Relaxed point defects in MgAl2SiN4 (I-42m)

Each is one defect in a periodic cell, named by the atoms that it adds and removes. Nearby atoms may have rearranged, and its site needn't be the most stable one. Unless it was free, the lattice is the bulk crystal's, which may come from another functional.

One interstitial Na atom (Al38Mg19N76NaSi19, charge +1), relaxed in r2SCAN:
153
Lattice="-2.2328 11.1641 -4.2085 8.9313 0 8.4171 8.9313 4.4656 -8.4171" pbc="T T T"
Al 6.71 13.392 -10.508
Al 8.938 15.615 -10.51
N 7.699 12.144 -9.455
Mg 8.923 8.908 -8.395
Si 6.686 11.156 -8.416
Mg 4.443 13.387 -8.437
Mg 8.931 13.398 -8.392
N 10.158 7.617 -7.372
N 7.642 10.146 -7.358
N 3.217 10.172 -7.383
N 5.696 12.149 -7.366
N 7.681 5.689 -7.343
N 5.702 7.664 -7.348
N 10.193 12.137 -7.27
Al 6.691 4.457 -6.302
Al 4.451 6.692 -6.306
Al 8.91 6.663 -6.298
Al 11.159 8.739 -6.315
Al 6.668 8.901 -6.302
Al 4.453 11.156 -6.324
Al 8.757 11.151 -6.304
Al 6.662 13.41 -6.322
Al 11.181 13.574 -6.309
Mg 11.172 11.154 -5.798
N 7.94 3.467 -5.269
N 9.923 5.44 -5.264
N 5.445 5.45 -5.266
N 3.469 7.944 -5.274
N 7.93 7.924 -5.267
N 12.443 7.899 -5.261
N 0.993 9.909 -5.271
N 5.44 9.916 -5.273
N 9.869 9.855 -5.33
N 3.471 12.402 -5.279
N 7.901 12.435 -5.263
N 12.475 12.462 -5.324
N 9.894 14.419 -5.26
Si 4.45 4.486 -4.193
Si 8.924 4.457 -4.209
Mg 2.23 6.701 -4.206
Mg 6.684 6.689 -4.201
Mg 11.174 6.672 -4.192
Si 0.012 8.924 -4.2
Si 4.455 8.926 -4.211
Si 8.914 8.91 -4.203
Si 13.457 8.872 -4.183
Mg 2.239 11.149 -4.214
Mg -2.214 11.161 -4.191
Mg 6.668 11.167 -4.197
Si 8.877 13.448 -4.187
Si 13.426 13.411 -4.188
Na 11.257 11.257 -3.518
N 5.438 3.477 -3.152
N 9.927 7.938 -3.162
N 14.457 7.868 -3.151
N 7.938 9.922 -3.161
N 9.91 3.477 -3.141
N 7.936 5.445 -3.15
N 12.418 5.443 -3.143
N 3.471 5.469 -3.119
N 0.994 7.937 -3.126
N 5.444 7.944 -3.145
N -0.975 9.907 -3.133
N 3.476 9.909 -3.14
N 5.442 12.416 -3.147
N 14.398 12.397 -3.14
N 12.401 14.377 -3.144
N 12.567 9.759 -3.035
N 9.76 12.565 -3.031
Al 4.461 2.226 -2.112
Al 2.235 4.457 -2.097
Al 6.68 4.466 -2.114
Al 11.146 4.485 -2.108
Al 0.004 6.692 -2.09
Al 4.467 6.707 -2.097
Al 8.931 6.696 -2.124
Al 13.423 6.675 -2.098
Al 2.235 8.932 -2.099
Al 6.696 8.931 -2.113
Al 11.2 8.876 -2.1
Al 15.654 8.89 -2.092
Al 13.462 11.118 -2.081
Al 4.471 11.156 -2.113
Al 8.881 11.194 -2.1
Al 11.116 13.462 -2.073
N 1.262 1.217 -1.075
N 7.659 3.226 -1.076
N 5.704 5.718 -1.053
N 10.166 5.722 -1.075
N 7.698 7.688 -1.09
N 5.713 10.173 -1.068
N 10.184 10.179 -1.124
N 12.141 12.139 -1.123
N 7.652 12.165 -1.052
N 3.22 3.215 -1.048
N 1.246 5.701 -1.028
N 14.649 5.688 -1.042
N 12.166 7.642 -1.05
N 3.222 7.69 -1.031
N 16.634 7.657 -1.039
N 14.676 10.145 -1.047
N 1.254 10.163 -1.04
Si 2.243 2.19 -0.013
Si 6.689 2.23 -0.01
Mg 4.472 4.459 0.008
Mg 8.899 4.492 -0.036
Mg 13.385 4.483 0.033
Si 2.237 6.694 -0.018
Si 6.729 6.704 -0.024
Si 11.158 6.687 0.005
Si 15.63 6.68 0.014
Mg 4.483 8.943 0.008
Mg 8.946 8.934 -0.032
Mg 13.399 8.909 -0.009
Si 6.699 11.158 0.001
Si 11.163 11.157 -0.036
N 10.106 3.288 1.046
N 5.77 7.715 1.038
N 3.257 10.223 1.048
N 7.706 10.173 1.046
N 10.184 12.148 1.037
N 3.23 1.224 1.065
N 5.716 3.221 1.062
N 3.218 5.716 1.143
N 7.686 5.718 1.057
N 12.133 5.707 1.08
N 10.17 7.687 1.053
Al 4.49 2.207 2.091
Al 8.92 2.25 2.097
Al 6.729 4.45 2.101
Al 11.127 4.481 2.112
Al 4.657 6.707 2.101
Al 8.931 6.703 2.104
Al 11.162 8.929 2.09
Al 6.737 8.951 2.111
Al 8.951 11.15 2.086
N 5.465 0.977 3.131
N 7.953 3.479 3.159
N 12.379 3.521 3.176
N 5.498 5.428 3.162
N 9.905 5.47 3.164
N 7.95 7.941 3.158
N 5.48 9.922 3.16
Si 4.475 0.018 4.197
Mg 6.738 2.194 4.192
Mg 11.151 2.233 4.203
Si 8.937 4.465 4.221
Mg 6.734 6.685 4.238
N 7.961 0.974 5.284
N 9.921 3.477 5.288
N 7.957 5.439 5.302
Al 6.73 0.014 6.334
Al 8.944 2.218 6.321
